Relaxed structures from a DFT study of gaseous BiBr; name: bismuth monobromide

They can include metastable forms and fragments. An ion may have rearranged or come apart. Learned potentials proposed many of the starting structures.

The neutral form of BiBr (1 Bi and 1 Br atoms, triplet), relaxed in ωB97X-D3(BJ):
2
pbc="F F F"
Bi 1.19 0.337 -0.314
Br -1.19 -0.337 0.314

The cation of BiBr (1 Bi and 1 Br atoms, charge +1, doublet), relaxed in ωB97X-D3(BJ):
2
pbc="F F F"
Bi 1.13 0.325 -0.332
Br -1.13 -0.325 0.332

The anion of BiBr (1 Bi and 1 Br atoms, charge -1, doublet), relaxed in ωB97X-D3(BJ):
2
pbc="F F F"
Bi 1.241 0.38 -0.349
Br -1.241 -0.38 0.349
